Relaxed surfaces of Ni4B3 (C2/c)

Miller indices refer to the conventional cell with roughly a = 6.4 Å, b = 4.8 Å, c = 7.8 Å, beta = 103.3°. A slab's termination, or an adsorbate's site, needn't be the most stable one. Unless it was free, the lattice is the bulk crystal's, which may come from another functional.

A (11-1) slab with N added as an adsorbate (36 B, 1 N and 48 Ni atoms), relaxed in r2SCAN with the first 44 atoms held:
85
Lattice="7.9557 0 0 0.2374 8.1603 0 0 0 23.6559" pbc="T T F"
Ni 1.919 3.165 5.834
Ni 5.897 3.165 5.834
Ni 3.91 1.616 6.021
Ni 7.888 1.616 6.021
Ni 2.031 5.739 6.017
Ni 6.009 5.739 6.017
B 3.988 6.33 6.227
B 7.966 6.33 6.227
B 1.958 1.261 6.366
B 5.936 1.261 6.366
B 3.144 7.886 6.385
B 7.122 7.886 6.385
Ni 3.965 4.387 6.815
Ni 7.943 4.387 6.815
Ni 1.15 7.814 6.973
Ni 5.128 7.814 6.973
B 2.995 2.681 7.428
B 6.972 2.681 7.428
B 1.989 4.272 7.506
B 5.967 4.272 7.506
B 1.053 5.908 7.761
B 5.031 5.908 7.761
Ni 0.99 2.374 8.118
Ni 4.968 2.374 8.118
Ni 3.056 6.446 8.116
Ni 7.034 6.446 8.116
Ni 2.932 0.779 8.225
Ni 6.91 0.779 8.225
Ni 0.972 4.63 9.309
Ni 4.95 4.63 9.309
Ni 2.924 3.014 9.491
Ni 6.902 3.014 9.491
Ni 1.052 7.101 9.508
Ni 5.029 7.101 9.508
B 3.03 7.66 9.799
B 7.007 7.66 9.799
B 1.881 1.14 9.965
B 5.858 1.14 9.965
B 0.932 2.741 10.129
B 4.91 2.741 10.129
Ni 3.897 1.039 10.602
Ni 7.875 1.039 10.602
Ni 2.968 5.754 10.553
Ni 6.945 5.754 10.553
B 1.956 4.047 11.019
B 5.928 4.051 11.02
B 1.005 5.644 11.193
B 4.981 5.667 11.21
B 4.068 7.309 11.388
B 8.053 7.295 11.35
Ni 3.941 3.78 11.665
Ni 7.912 3.76 11.67
Ni 2.088 7.849 11.664
Ni 6.043 7.837 11.664
Ni 1.916 2.165 11.842
Ni 5.892 2.157 11.838
Ni 7.887 6.023 12.919
Ni 7.79 0.352 13.024
Ni 5.875 4.427 13.023
Ni 1.895 4.473 13.005
Ni 3.948 6.058 12.971
Ni 3.813 0.454 13.065
B 1.845 0.882 13.417
B 5.821 0.866 13.4
B 0.887 2.545 13.606
B 4.853 2.484 13.606
B 3.891 4.124 13.709
B 7.854 4.13 13.716
Ni 1.985 7.143 14.14
Ni 5.939 7.117 14.179
Ni 6.884 2.41 14.293
Ni 2.88 2.452 14.312
B 4.936 5.423 14.747
B 0.948 5.546 14.779
B 7.951 7.066 14.766
B 6.867 0.44 14.917
Ni 0.823 1.093 15.118
Ni 2.933 5.103 15.138
Ni 6.947 5.162 15.13
B 2.745 0.649 15.24
Ni 4.957 1.093 15.208
B 3.993 6.82 15.157
Ni 0.951 3.626 15.307
Ni 4.957 3.557 15.299
N 3.93 8.025 15.917

A (11-1) slab with N added as an adsorbate (36 B, 1 N and 48 Ni atoms), relaxed in r2SCAN with the first 44 atoms held:
85
Lattice="7.9557 0 0 0.2374 8.1603 0 0 0 23.6559" pbc="T T F"
Ni 1.919 3.165 5.834
Ni 5.897 3.165 5.834
Ni 3.91 1.616 6.021
Ni 7.888 1.616 6.021
Ni 2.031 5.739 6.017
Ni 6.009 5.739 6.017
B 3.988 6.33 6.227
B 7.966 6.33 6.227
B 1.958 1.261 6.366
B 5.936 1.261 6.366
B 3.144 7.886 6.385
B 7.122 7.886 6.385
Ni 3.965 4.387 6.815
Ni 7.943 4.387 6.815
Ni 1.15 7.814 6.973
Ni 5.128 7.814 6.973
B 2.995 2.681 7.428
B 6.972 2.681 7.428
B 1.989 4.272 7.506
B 5.967 4.272 7.506
B 1.053 5.908 7.761
B 5.031 5.908 7.761
Ni 0.99 2.374 8.118
Ni 4.968 2.374 8.118
Ni 3.056 6.446 8.116
Ni 7.034 6.446 8.116
Ni 2.932 0.779 8.225
Ni 6.91 0.779 8.225
Ni 0.972 4.63 9.309
Ni 4.95 4.63 9.309
Ni 2.924 3.014 9.491
Ni 6.902 3.014 9.491
Ni 1.052 7.101 9.508
Ni 5.029 7.101 9.508
B 3.03 7.66 9.799
B 7.007 7.66 9.799
B 1.881 1.14 9.965
B 5.858 1.14 9.965
B 0.932 2.741 10.129
B 4.91 2.741 10.129
Ni 3.897 1.039 10.602
Ni 7.875 1.039 10.602
Ni 2.968 5.754 10.553
Ni 6.945 5.754 10.553
B 1.962 4.057 11.04
B 5.931 4.058 11.014
B 1.014 5.654 11.221
B 4.979 5.661 11.192
B 4.07 7.294 11.358
B 8.046 7.28 11.371
Ni 6.047 7.855 11.639
Ni 3.952 3.773 11.683
Ni 7.926 3.797 11.658
Ni 2.063 7.838 11.666
Ni 1.922 2.161 11.829
Ni 5.902 2.175 11.834
Ni 3.895 6.031 12.938
Ni 3.811 0.376 13.022
Ni 7.771 0.355 13.032
Ni 5.892 4.483 13.01
Ni 7.957 6.033 12.976
Ni 1.902 4.398 13.052
B 1.816 0.897 13.383
B 5.802 0.905 13.378
B 0.907 2.554 13.637
B 4.861 2.551 13.61
B 7.842 4.113 13.694
B 3.881 4.152 13.749
Ni 1.978 7.173 14.202
Ni 5.948 7.17 14.174
Ni 2.904 2.428 14.304
Ni 6.868 2.433 14.284
B 4.932 5.527 14.719
B 3.977 7.109 14.733
B 7.918 7.179 14.83
B 2.88 0.497 14.908
B 6.823 0.538 14.92
Ni 0.843 1.09 15.122
Ni 4.818 1.086 15.12
Ni 6.963 5.23 15.101
Ni 3.011 5.245 15.214
Ni 5 3.629 15.293
Ni 0.868 3.656 15.36
B 0.928 6.036 15.611
N 1.517 5.048 16.345

A (11-1) slab (36 B and 48 Ni atoms), relaxed in r2SCAN with the first 44 atoms held:
84
Lattice="7.9557 0 0 0.2374 8.1603 0 0 0 23.6559" pbc="T T F"
Ni 1.919 3.165 5.834
Ni 5.897 3.165 5.834
Ni 3.91 1.616 6.021
Ni 7.888 1.616 6.021
Ni 2.031 5.739 6.017
Ni 6.009 5.739 6.017
B 3.988 6.33 6.227
B 7.966 6.33 6.227
B 1.958 1.261 6.366
B 5.936 1.261 6.366
B 3.144 7.886 6.385
B 7.122 7.886 6.385
Ni 3.965 4.387 6.815
Ni 7.943 4.387 6.815
Ni 1.15 7.814 6.973
Ni 5.128 7.814 6.973
B 2.995 2.681 7.428
B 6.972 2.681 7.428
B 1.989 4.272 7.506
B 5.967 4.272 7.506
B 1.053 5.908 7.761
B 5.031 5.908 7.761
Ni 0.99 2.374 8.118
Ni 4.968 2.374 8.118
Ni 3.056 6.446 8.116
Ni 7.034 6.446 8.116
Ni 2.932 0.779 8.225
Ni 6.91 0.779 8.225
Ni 0.972 4.63 9.309
Ni 4.95 4.63 9.309
Ni 2.924 3.014 9.491
Ni 6.902 3.014 9.491
Ni 1.052 7.101 9.508
Ni 5.029 7.101 9.508
B 3.03 7.66 9.799
B 7.007 7.66 9.799
B 1.881 1.14 9.965
B 5.858 1.14 9.965
B 0.932 2.741 10.129
B 4.91 2.741 10.129
Ni 3.897 1.039 10.602
Ni 7.875 1.039 10.602
Ni 2.968 5.754 10.553
Ni 6.945 5.754 10.553
B 1.954 4.051 11.027
B 5.932 4.051 11.027
B 1.006 5.653 11.191
B 4.984 5.653 11.191
B 4.073 7.294 11.356
B 8.051 7.295 11.356
Ni 2.072 7.852 11.648
Ni 6.05 7.853 11.648
Ni 3.94 3.779 11.666
Ni 7.918 3.779 11.666
Ni 1.914 2.163 11.847
Ni 5.893 2.163 11.847
Ni 3.931 6.017 12.93
Ni 7.909 6.017 12.93
Ni 3.808 0.351 13.038
Ni 7.785 0.351 13.039
Ni 1.895 4.423 13.037
Ni 5.873 4.423 13.036
B 1.833 0.887 13.396
B 5.811 0.886 13.396
B 0.896 2.523 13.647
B 4.874 2.523 13.648
B 3.869 4.115 13.729
B 7.847 4.115 13.728
Ni 1.971 7.141 14.181
Ni 5.95 7.141 14.182
Ni 2.899 2.408 14.34
Ni 6.877 2.409 14.34
B 0.927 5.534 14.789
B 4.904 5.534 14.789
B 3.955 7.07 14.772
B 7.933 7.07 14.771
B 2.876 0.464 14.928
B 6.853 0.464 14.928
Ni 0.854 1.056 15.139
Ni 4.833 1.056 15.139
Ni 2.952 5.178 15.135
Ni 6.93 5.179 15.134
Ni 0.967 3.629 15.32
Ni 4.945 3.629 15.321

A (11-1) slab with O added as an adsorbate (36 B, 48 Ni and 1 O atoms), relaxed in r2SCAN with the first 44 atoms held:
85
Lattice="7.9557 0 0 0.2374 8.1603 0 0 0 23.6559" pbc="T T F"
Ni 1.919 3.165 5.834
Ni 5.897 3.165 5.834
Ni 3.91 1.616 6.021
Ni 7.888 1.616 6.021
Ni 2.031 5.739 6.017
Ni 6.009 5.739 6.017
B 3.988 6.33 6.227
B 7.966 6.33 6.227
B 1.958 1.261 6.366
B 5.936 1.261 6.366
B 3.144 7.886 6.385
B 7.122 7.886 6.385
Ni 3.965 4.387 6.815
Ni 7.943 4.387 6.815
Ni 1.15 7.814 6.973
Ni 5.128 7.814 6.973
B 2.995 2.681 7.428
B 6.972 2.681 7.428
B 1.989 4.272 7.506
B 5.967 4.272 7.506
B 1.053 5.908 7.761
B 5.031 5.908 7.761
Ni 0.99 2.374 8.118
Ni 4.968 2.374 8.118
Ni 3.056 6.446 8.116
Ni 7.034 6.446 8.116
Ni 2.932 0.779 8.225
Ni 6.91 0.779 8.225
Ni 0.972 4.63 9.309
Ni 4.95 4.63 9.309
Ni 2.924 3.014 9.491
Ni 6.902 3.014 9.491
Ni 1.052 7.101 9.508
Ni 5.029 7.101 9.508
B 3.03 7.66 9.799
B 7.007 7.66 9.799
B 1.881 1.14 9.965
B 5.858 1.14 9.965
B 0.932 2.741 10.129
B 4.91 2.741 10.129
Ni 3.897 1.039 10.602
Ni 7.875 1.039 10.602
Ni 2.968 5.754 10.553
Ni 6.945 5.754 10.553
B 1.961 4.051 11.028
B 5.93 4.057 11.01
B 1.015 5.653 11.218
B 4.978 5.66 11.196
B 4.071 7.297 11.365
B 8.049 7.286 11.37
Ni 7.921 3.798 11.647
Ni 6.048 7.863 11.641
Ni 3.953 3.773 11.674
Ni 2.067 7.844 11.665
Ni 1.919 2.164 11.837
Ni 5.903 2.176 11.838
Ni 3.891 6.038 12.942
Ni 3.808 0.384 13.028
Ni 7.78 0.355 13.039
Ni 1.906 4.417 13.021
Ni 5.885 4.478 13.006
Ni 7.949 6.037 12.965
B 1.814 0.9 13.394
B 5.811 0.909 13.387
B 4.864 2.55 13.614
B 0.918 2.574 13.68
B 3.874 4.146 13.733
B 7.844 4.12 13.67
Ni 1.965 7.148 14.218
Ni 5.95 7.171 14.174
Ni 2.905 2.431 14.313
Ni 6.881 2.44 14.299
B 4.931 5.541 14.747
B 3.98 7.114 14.753
B 7.924 7.144 14.838
B 2.871 0.49 14.912
B 6.831 0.528 14.919
Ni 0.846 1.083 15.134
Ni 4.823 1.086 15.126
Ni 6.97 5.232 15.081
Ni 3.047 5.227 15.191
Ni 4.999 3.636 15.288
Ni 0.918 3.734 15.315
B 0.93 5.96 15.62
O 1.567 5.196 16.502

A (11-1) slab with O added as an adsorbate (36 B, 48 Ni and 1 O atoms), relaxed in r2SCAN with the first 44 atoms held:
85
Lattice="7.9557 0 0 0.2374 8.1603 0 0 0 23.6559" pbc="T T F"
Ni 1.919 3.165 5.834
Ni 5.897 3.165 5.834
Ni 3.91 1.616 6.021
Ni 7.888 1.616 6.021
Ni 2.031 5.739 6.017
Ni 6.009 5.739 6.017
B 3.988 6.33 6.227
B 7.966 6.33 6.227
B 1.958 1.261 6.366
B 5.936 1.261 6.366
B 3.144 7.886 6.385
B 7.122 7.886 6.385
Ni 3.965 4.387 6.815
Ni 7.943 4.387 6.815
Ni 1.15 7.814 6.973
Ni 5.128 7.814 6.973
B 2.995 2.681 7.428
B 6.972 2.681 7.428
B 1.989 4.272 7.506
B 5.967 4.272 7.506
B 1.053 5.908 7.761
B 5.031 5.908 7.761
Ni 0.99 2.374 8.118
Ni 4.968 2.374 8.118
Ni 3.056 6.446 8.116
Ni 7.034 6.446 8.116
Ni 2.932 0.779 8.225
Ni 6.91 0.779 8.225
Ni 0.972 4.63 9.309
Ni 4.95 4.63 9.309
Ni 2.924 3.014 9.491
Ni 6.902 3.014 9.491
Ni 1.052 7.101 9.508
Ni 5.029 7.101 9.508
B 3.03 7.66 9.799
B 7.007 7.66 9.799
B 1.881 1.14 9.965
B 5.858 1.14 9.965
B 0.932 2.741 10.129
B 4.91 2.741 10.129
Ni 3.897 1.039 10.602
Ni 7.875 1.039 10.602
Ni 2.968 5.754 10.553
Ni 6.945 5.754 10.553
B 1.958 4.048 11.021
B 5.932 4.052 11.021
B 1.007 5.649 11.185
B 4.983 5.663 11.203
B 4.065 7.301 11.383
B 8.051 7.294 11.353
Ni 2.081 7.861 11.643
Ni 3.946 3.777 11.661
Ni 7.918 3.772 11.662
Ni 6.037 7.855 11.655
Ni 1.916 2.165 11.84
Ni 5.9 2.161 11.841
Ni 7.911 6.01 12.916
Ni 7.782 0.34 13.026
Ni 1.905 4.43 13.017
Ni 5.882 4.421 13.027
Ni 3.951 6.022 12.95
Ni 3.782 0.354 13.112
B 1.835 0.886 13.4
B 5.806 0.872 13.392
B 0.911 2.533 13.63
B 4.88 2.505 13.627
B 3.893 4.107 13.715
B 7.865 4.123 13.715
Ni 2.018 7.148 14.139
Ni 5.942 7.11 14.138
Ni 2.904 2.416 14.335
Ni 6.906 2.414 14.3
B 4.938 5.468 14.776
B 0.959 5.551 14.771
B 7.959 7.075 14.757
B 6.853 0.436 14.922
B 3.955 6.899 15.034
B 2.795 0.54 15.13
Ni 0.837 1.066 15.122
Ni 2.948 5.117 15.13
Ni 6.956 5.179 15.122
Ni 4.955 1.139 15.168
Ni 0.967 3.629 15.31
Ni 4.974 3.592 15.308
O 3.865 7.961 16.027

A (001) slab with N added as an adsorbate (36 B, 1 N and 48 Ni atoms), relaxed in r2SCAN with the first 42 atoms held:
85
Lattice="-4.9917 3.8465 0 -1.9502 -7.693 0 0 0 28.1148" pbc="T T F"
Ni -3.101 -4.371 5.914
Ni -4.115 -0.525 5.914
Ni -0.137 -0.525 5.914
B -5.079 -4.854 6.218
B -6.093 -1.007 6.218
B -2.115 -1.007 6.218
Ni -5.108 -2.77 6.36
Ni -1.13 -2.77 6.36
Ni -2.144 1.076 6.36
B -6.112 -4.074 7.532
B -2.134 -4.074 7.532
B -3.148 -0.227 7.532
Ni -2.079 -6.103 7.886
Ni -3.093 -2.256 7.886
Ni -4.107 1.59 7.886
Ni -4.108 -4.6 8.144
Ni -5.122 -0.753 8.144
Ni -1.144 -0.753 8.144
B -5.067 -2.76 8.396
B -1.089 -2.76 8.396
B -2.102 1.086 8.396
Ni -6.069 -4.083 9.557
Ni -2.091 -4.083 9.557
Ni -3.105 -0.236 9.557
B -6.019 -1.989 9.873
B -2.042 -1.989 9.873
B -3.055 1.858 9.873
Ni -3.04 -6.416 10.189
Ni -4.054 -2.57 10.189
Ni -5.068 1.277 10.189
B -1.95 -5.093 11.323
B -2.964 -1.247 11.323
B -3.977 2.6 11.323
Ni -3.95 -4.632 11.75
Ni -5.969 -3.05 11.813
Ni -1.991 -3.05 11.813
Ni -4.964 -0.786 11.75
Ni -0.986 -0.786 11.75
Ni -3.005 0.796 11.813
B -2.978 -6.436 12.24
B -3.992 -2.589 12.24
B -5.005 1.257 12.24
Ni -1.879 -5.124 13.379
Ni -2.894 -1.274 13.387
Ni -3.907 2.573 13.383
B -3.894 -5.69 13.702
B -4.911 -1.857 13.705
B -0.934 -1.848 13.703
Ni -3.814 -3.595 14
Ni -4.854 0.247 13.987
Ni -0.876 0.239 13.99
B -5.85 -1.112 15.148
B -4.832 -4.945 15.15
B -1.88 -1.119 15.168
Ni -5.782 -3.123 15.462
Ni -1.815 -3.138 15.534
Ni -2.838 0.715 15.466
Ni -2.84 -5.451 15.654
Ni -3.841 -1.605 15.685
Ni -4.871 2.249 15.658
B -4.834 0.208 16.013
B -0.862 0.213 16.019
B -3.803 -3.63 16.068
Ni -4.797 -5.022 17.181
Ni -1.808 -1.175 17.218
Ni -5.828 -1.144 17.194
B -0.792 -2.893 17.502
B -4.708 -2.842 17.52
B -1.788 0.953 17.472
Ni -6.731 -3.462 17.681
Ni -3.792 0.388 17.706
Ni -2.769 -3.456 17.798
Ni -2.797 -5.547 19.085
B -5.748 -2.137 19.107
Ni -3.82 -1.641 19.119
B -2.818 1.677 19.118
Ni -4.814 2.211 19.163
Ni -4.796 -3.943 19.364
Ni -5.769 -0.074 19.394
Ni -1.788 -0.055 19.454
B -6.783 -3.467 19.665
B -3.834 0.345 19.683
B -2.918 -3.638 19.936
B -1.588 -1.86 20.14
N -2.032 -2.985 20.78

A (001) slab with N added as an adsorbate (36 B, 1 N and 48 Ni atoms), relaxed in r2SCAN with the first 42 atoms held:
85
Lattice="-4.9917 3.8465 0 -1.9502 -7.693 0 0 0 28.1148" pbc="T T F"
B -6.823 -3.54 5.865
B -2.845 -3.54 5.865
B -3.859 0.306 5.865
Ni -4.8 -3.975 6.194
Ni -5.814 -0.128 6.194
Ni -1.836 -0.128 6.194
Ni -2.794 -5.559 6.329
Ni -3.808 -1.712 6.329
Ni -4.822 2.134 6.329
B -5.779 -2.194 6.451
B -1.801 -2.194 6.451
B -2.815 1.653 6.451
Ni -6.778 -3.504 7.834
Ni -2.8 -3.504 7.834
Ni -3.814 0.342 7.834
B -4.773 -2.924 8.077
B -0.795 -2.924 8.077
B -1.809 0.923 8.077
Ni -4.805 -5.059 8.406
Ni -5.819 -1.212 8.406
Ni -1.841 -1.212 8.406
B -3.816 -3.655 9.557
B -4.83 0.191 9.557
B -0.852 0.191 9.557
Ni -2.86 -5.472 9.984
Ni -5.808 -3.175 10.047
Ni -1.83 -3.175 10.047
Ni -3.874 -1.626 9.984
Ni -2.844 0.672 10.047
Ni -4.888 2.221 9.984
B -4.852 -4.992 10.475
B -5.866 -1.145 10.475
B -1.888 -1.145 10.475
Ni -3.851 -3.6 11.609
Ni -4.865 0.247 11.609
Ni -0.887 0.247 11.609
B -3.9 -5.694 11.925
B -4.914 -1.848 11.925
B -0.936 -1.848 11.925
Ni -1.887 -5.113 12.24
Ni -2.901 -1.266 12.24
Ni -3.915 2.58 12.24
B -2.975 -6.435 13.37
B -3.986 -2.588 13.382
B -5.005 1.256 13.384
Ni -5.962 -3.046 13.783
Ni -1.986 -3.046 13.805
Ni -3.003 0.798 13.79
Ni -3.95 -4.628 13.868
Ni -4.96 -0.781 13.874
Ni -0.982 -0.784 13.861
B -1.945 -5.099 14.288
B -2.959 -1.251 14.287
B -3.977 2.596 14.283
Ni -3.05 -6.42 15.403
Ni -4.056 -2.565 15.435
Ni -5.077 1.295 15.447
B -6.007 -1.978 15.761
B -2.045 -1.992 15.783
B -3.05 1.873 15.751
Ni -6.076 -4.078 16.027
Ni -2.097 -4.093 16.039
Ni -3.128 -0.231 16.037
B -1.094 -2.784 17.245
B -5.083 -2.729 17.236
B -2.11 1.107 17.19
Ni -4.121 -4.572 17.494
Ni -5.111 -0.73 17.507
Ni -1.153 -0.743 17.468
Ni -2.089 -6.095 17.635
Ni -3.093 -2.248 17.69
Ni -4.114 1.602 17.733
B -2.111 -4.097 18.106
B -6.124 -4.037 18.069
B -3.152 -0.218 18.082
Ni -2.12 1.122 19.217
Ni -5.099 -2.805 19.313
Ni -1.182 -2.723 19.283
B -5.094 -4.851 19.362
B -2.072 -0.948 19.391
Ni -3.132 -4.238 19.708
Ni -5.112 3.353 19.712
Ni -3.969 -0.529 19.828
B -1.319 -4.52 20.306
N -5.308 -1.51 20.623

A (001) slab (36 B and 48 Ni atoms), relaxed in r2SCAN with the first 42 atoms held:
84
Lattice="-4.9917 3.8465 0 -1.9502 -7.693 0 0 0 28.1148" pbc="T T F"
Ni -3.101 -4.371 5.914
Ni -4.115 -0.525 5.914
Ni -0.137 -0.525 5.914
B -5.079 -4.854 6.218
B -6.093 -1.007 6.218
B -2.115 -1.007 6.218
Ni -5.108 -2.77 6.36
Ni -1.13 -2.77 6.36
Ni -2.144 1.076 6.36
B -6.112 -4.074 7.532
B -2.134 -4.074 7.532
B -3.148 -0.227 7.532
Ni -2.079 -6.103 7.886
Ni -3.093 -2.256 7.886
Ni -4.107 1.59 7.886
Ni -4.108 -4.6 8.144
Ni -5.122 -0.753 8.144
Ni -1.144 -0.753 8.144
B -5.067 -2.76 8.396
B -1.089 -2.76 8.396
B -2.102 1.086 8.396
Ni -6.069 -4.083 9.557
Ni -2.091 -4.083 9.557
Ni -3.105 -0.236 9.557
B -6.019 -1.989 9.873
B -2.042 -1.989 9.873
B -3.055 1.858 9.873
Ni -3.04 -6.416 10.189
Ni -4.054 -2.57 10.189
Ni -5.068 1.277 10.189
B -1.95 -5.093 11.323
B -2.964 -1.247 11.323
B -3.977 2.6 11.323
Ni -3.95 -4.632 11.75
Ni -5.969 -3.05 11.813
Ni -1.991 -3.05 11.813
Ni -4.964 -0.786 11.75
Ni -0.986 -0.786 11.75
Ni -3.005 0.796 11.813
B -2.978 -6.436 12.24
B -3.992 -2.589 12.24
B -5.005 1.257 12.24
Ni -1.884 -5.118 13.382
Ni -2.898 -1.272 13.382
Ni -3.912 2.575 13.382
B -3.899 -5.697 13.703
B -4.913 -1.851 13.703
B -0.935 -1.851 13.703
Ni -3.838 -3.601 13.992
Ni -4.852 0.245 13.992
Ni -0.874 0.245 13.993
B -4.842 -4.96 15.156
B -5.856 -1.114 15.155
B -1.879 -1.114 15.156
Ni -5.797 -3.135 15.492
Ni -1.819 -3.136 15.492
Ni -2.833 0.712 15.491
Ni -2.841 -5.452 15.66
Ni -3.855 -1.605 15.662
Ni -4.869 2.241 15.662
B -3.822 -3.637 16.034
B -4.836 0.209 16.033
B -0.859 0.21 16.034
Ni -4.789 -5.027 17.204
Ni -5.803 -1.18 17.204
Ni -1.824 -1.182 17.205
B -4.742 -2.885 17.514
B -0.764 -2.886 17.512
B -1.778 0.962 17.514
Ni -6.747 -3.475 17.739
Ni -2.769 -3.473 17.74
Ni -3.784 0.374 17.739
B -5.758 -2.167 19.145
B -2.794 1.678 19.146
Ni -2.775 -5.532 19.24
B -1.78 -2.165 19.155
Ni -3.788 -1.683 19.239
Ni -4.803 2.162 19.246
Ni -4.78 -3.944 19.402
Ni -5.794 -0.097 19.402
Ni -1.815 -0.099 19.403
B -6.805 -3.513 19.714
B -2.826 -3.514 19.713
B -3.84 0.332 19.714

A (001) slab with O added as an adsorbate (36 B, 48 Ni and 1 O atoms), relaxed in r2SCAN with the first 42 atoms held:
85
Lattice="-4.9917 3.8465 0 -1.9502 -7.693 0 0 0 28.1148" pbc="T T F"
B -6.823 -3.54 5.865
B -2.845 -3.54 5.865
B -3.859 0.306 5.865
Ni -4.8 -3.975 6.194
Ni -5.814 -0.128 6.194
Ni -1.836 -0.128 6.194
Ni -2.794 -5.559 6.329
Ni -3.808 -1.712 6.329
Ni -4.822 2.134 6.329
B -5.779 -2.194 6.451
B -1.801 -2.194 6.451
B -2.815 1.653 6.451
Ni -6.778 -3.504 7.834
Ni -2.8 -3.504 7.834
Ni -3.814 0.342 7.834
B -4.773 -2.924 8.077
B -0.795 -2.924 8.077
B -1.809 0.923 8.077
Ni -4.805 -5.059 8.406
Ni -5.819 -1.212 8.406
Ni -1.841 -1.212 8.406
B -3.816 -3.655 9.557
B -4.83 0.191 9.557
B -0.852 0.191 9.557
Ni -2.86 -5.472 9.984
Ni -5.808 -3.175 10.047
Ni -1.83 -3.175 10.047
Ni -3.874 -1.626 9.984
Ni -2.844 0.672 10.047
Ni -4.888 2.221 9.984
B -4.852 -4.992 10.475
B -5.866 -1.145 10.475
B -1.888 -1.145 10.475
Ni -3.851 -3.6 11.609
Ni -4.865 0.247 11.609
Ni -0.887 0.247 11.609
B -3.9 -5.694 11.925
B -4.914 -1.848 11.925
B -0.936 -1.848 11.925
Ni -1.887 -5.113 12.24
Ni -2.901 -1.266 12.24
Ni -3.915 2.58 12.24
B -2.975 -6.435 13.384
B -3.989 -2.588 13.385
B -5.003 1.258 13.371
Ni -5.963 -3.045 13.794
Ni -1.988 -3.047 13.788
Ni -3 0.801 13.793
Ni -3.947 -4.626 13.868
Ni -4.961 -0.784 13.863
Ni -0.984 -0.779 13.871
B -1.948 -5.099 14.284
B -2.964 -1.251 14.287
B -3.973 2.596 14.284
Ni -3.05 -6.401 15.439
Ni -4.06 -2.557 15.448
Ni -5.071 1.271 15.407
B -2.03 -1.976 15.75
B -6.021 -1.991 15.78
B -3.047 1.868 15.769
Ni -6.088 -4.085 16.025
Ni -2.098 -4.079 16.03
Ni -3.098 -0.233 16.038
B -5.066 -2.784 17.243
B -1.089 -2.75 17.197
B -2.111 1.107 17.267
Ni -4.096 -4.584 17.442
Ni -5.129 -0.749 17.465
Ni -1.139 -0.744 17.48
Ni -4.111 1.593 17.638
Ni -2.08 -6.106 17.697
Ni -3.096 -2.251 17.739
B -6.066 -4.111 18.085
B -2.132 -4.061 18.075
B -3.156 -0.198 18.077
Ni -1.085 -2.722 19.223
Ni -5.155 -2.754 19.282
Ni -2.2 1.043 19.317
B -6.06 -0.972 19.38
B -2.105 -0.988 19.371
Ni -4.106 -0.546 19.699
Ni -0.146 -0.381 19.694
Ni -2.946 -4.444 19.763
B -5.301 -4.477 20.397
O -4.37 -5.274 20.819

A (001) slab with O added as an adsorbate (36 B, 48 Ni and 1 O atoms), relaxed in r2SCAN with the first 42 atoms held:
85
Lattice="-4.9917 3.8465 0 -1.9502 -7.693 0 0 0 28.1148" pbc="T T F"
B -6.823 -3.54 5.865
B -2.845 -3.54 5.865
B -3.859 0.306 5.865
Ni -4.8 -3.975 6.194
Ni -5.814 -0.128 6.194
Ni -1.836 -0.128 6.194
Ni -2.794 -5.559 6.329
Ni -3.808 -1.712 6.329
Ni -4.822 2.134 6.329
B -5.779 -2.194 6.451
B -1.801 -2.194 6.451
B -2.815 1.653 6.451
Ni -6.778 -3.504 7.834
Ni -2.8 -3.504 7.834
Ni -3.814 0.342 7.834
B -4.773 -2.924 8.077
B -0.795 -2.924 8.077
B -1.809 0.923 8.077
Ni -4.805 -5.059 8.406
Ni -5.819 -1.212 8.406
Ni -1.841 -1.212 8.406
B -3.816 -3.655 9.557
B -4.83 0.191 9.557
B -0.852 0.191 9.557
Ni -2.86 -5.472 9.984
Ni -5.808 -3.175 10.047
Ni -1.83 -3.175 10.047
Ni -3.874 -1.626 9.984
Ni -2.844 0.672 10.047
Ni -4.888 2.221 9.984
B -4.852 -4.992 10.475
B -5.866 -1.145 10.475
B -1.888 -1.145 10.475
Ni -3.851 -3.6 11.609
Ni -4.865 0.247 11.609
Ni -0.887 0.247 11.609
B -3.9 -5.694 11.925
B -4.914 -1.848 11.925
B -0.936 -1.848 11.925
Ni -1.887 -5.113 12.24
Ni -2.901 -1.266 12.24
Ni -3.915 2.58 12.24
B -2.975 -6.436 13.385
B -3.988 -2.587 13.373
B -5.001 1.259 13.384
Ni -5.962 -3.048 13.784
Ni -1.983 -3.042 13.79
Ni -2.999 0.801 13.795
Ni -3.945 -4.63 13.863
Ni -4.962 -0.78 13.873
Ni -0.981 -0.778 13.873
B -1.949 -5.102 14.282
B -2.962 -1.248 14.283
B -3.972 2.595 14.284
Ni -3.052 -6.4 15.446
Ni -4.056 -2.577 15.411
Ni -5.076 1.299 15.443
B -6.008 -1.983 15.743
B -2.039 -1.978 15.764
B -3.052 1.862 15.777
Ni -6.101 -4.077 16.031
Ni -2.072 -4.083 16.024
Ni -3.125 -0.236 16.034
B -5.076 -2.753 17.197
B -1.103 -2.733 17.244
B -2.109 1.061 17.25
Ni -4.111 -4.585 17.409
Ni -5.124 -0.738 17.49
Ni -1.155 -0.735 17.481
Ni -2.086 -6.1 17.744
Ni -3.1 -2.259 17.652
Ni -4.102 1.587 17.719
B -6.127 -4.069 18.073
B -2.143 -4.042 18.056
B -3.16 -0.264 18.086
Ni -5.108 -2.78 19.22
Ni -2.155 1.034 19.243
B -5.001 -4.873 19.331
Ni -1.13 -2.806 19.302
B -6.113 -1.009 19.353
Ni -3.099 -4.342 19.676
Ni -4.173 -0.535 19.736
Ni -4.975 3.069 19.731
B -1.808 -1.271 20.461
O -2.827 -0.807 21.069
